Relaxed structures from a DFT study of the reaction H2* → 2 H* on Si-terminated CoSi2(111) precovered with 8.1 Cl per nm²

They can include metastable forms and reference structures, such as a clean host or a free molecule. Learned potentials proposed many of the starting structures, and made any amorphous part.

A slab (Cl9Co36Si72), relaxed in rev-vdW-DF2 with the first 54 atoms held:
117
Lattice="11.3475 0 0 -5.6737 9.8272 0 0 0 27.5" pbc="T T F"
Si 0 2.184 6
Si 3.783 2.184 6
Si 7.565 2.184 6
Si -1.891 5.46 6
Si 1.891 5.46 6
Si 5.674 5.46 6
Si -3.782 8.735 6
Si 0 8.735 6
Si 3.783 8.735 6
Co 1.891 1.092 6.772
Co 5.674 1.092 6.772
Co 9.456 1.092 6.772
Co 0 4.368 6.772
Co 3.783 4.368 6.772
Co 7.565 4.368 6.772
Co -1.891 7.643 6.772
Co 1.891 7.643 6.772
Co 5.674 7.643 6.772
Si 0 0 7.544
Si 3.783 0 7.544
Si 7.565 0 7.544
Si -1.891 3.276 7.544
Si 1.891 3.276 7.544
Si 5.674 3.276 7.544
Si -3.783 6.552 7.544
Si 0 6.552 7.544
Si 3.783 6.552 7.544
Si 1.891 1.092 9.088
Si 5.674 1.092 9.088
Si 9.456 1.092 9.088
Si 0 4.368 9.088
Si 3.783 4.368 9.088
Si 7.565 4.368 9.088
Si -1.891 7.643 9.088
Si 1.891 7.643 9.088
Si 5.674 7.643 9.088
Co 0 0 9.861
Co 3.783 0 9.861
Co 7.565 0 9.861
Co -1.891 3.276 9.861
Co 1.891 3.276 9.861
Co 5.674 3.276 9.861
Co -3.783 6.552 9.861
Co 0 6.552 9.861
Co 3.783 6.552 9.861
Si 0 2.184 10.633
Si 3.783 2.184 10.633
Si 7.565 2.184 10.633
Si -1.891 5.46 10.633
Si 1.891 5.46 10.633
Si 5.674 5.46 10.633
Si -3.782 8.735 10.633
Si 0 8.735 10.633
Si 3.783 8.735 10.633
Si -1.868 3.262 12.14
Si 1.914 3.262 12.14
Si 5.697 3.262 12.14
Si -3.759 6.538 12.14
Si 0.023 6.538 12.14
Si 3.806 6.538 12.14
Si -5.651 9.814 12.14
Si -1.868 9.814 12.14
Si 1.914 9.814 12.14
Co 0.026 2.169 13.017
Co 3.808 2.169 13.017
Co 7.591 2.169 13.017
Co -1.865 5.444 13.017
Co 1.917 5.444 13.017
Co 5.7 5.444 13.017
Co -3.756 8.72 13.017
Co 0.026 8.72 13.016
Co 3.808 8.72 13.017
Si 1.9 1.087 13.541
Si 5.682 1.087 13.541
Si 9.465 1.087 13.541
Si 0.009 4.363 13.541
Si 3.791 4.363 13.541
Si 7.573 4.363 13.541
Si -1.883 7.638 13.541
Si 1.9 7.638 13.54
Si 5.682 7.638 13.541
Si -0.716 2.597 15.295
Si 3.067 2.597 15.295
Si 6.849 2.597 15.295
Si -2.607 5.873 15.295
Si 1.176 5.873 15.295
Si 4.958 5.873 15.295
Si -4.498 9.148 15.295
Si -0.716 9.149 15.295
Si 3.067 9.148 15.295
Co 1.156 1.516 15.618
Co 4.939 1.516 15.618
Co 8.721 1.516 15.618
Co -0.735 4.792 15.618
Co 3.047 4.792 15.618
Co 6.83 4.792 15.618
Co -2.626 8.068 15.618
Co 1.156 8.068 15.617
Co 4.939 8.068 15.618
Si 3.032 0.433 16.633
Si 6.815 0.433 16.633
Si 10.597 0.433 16.633
Si 1.141 3.709 16.633
Si 4.924 3.709 16.634
Si 8.706 3.709 16.634
Si -0.75 6.984 16.634
Si 3.032 6.985 16.633
Si 6.815 6.984 16.634
Cl 3.093 0.398 18.694
Cl 6.875 0.398 18.694
Cl 10.658 0.398 18.694
Cl 1.202 3.674 18.694
Cl 4.984 3.674 18.694
Cl 8.766 3.674 18.694
Cl 6.875 6.95 18.694
Cl -0.69 6.95 18.694
Cl 3.092 6.95 18.694
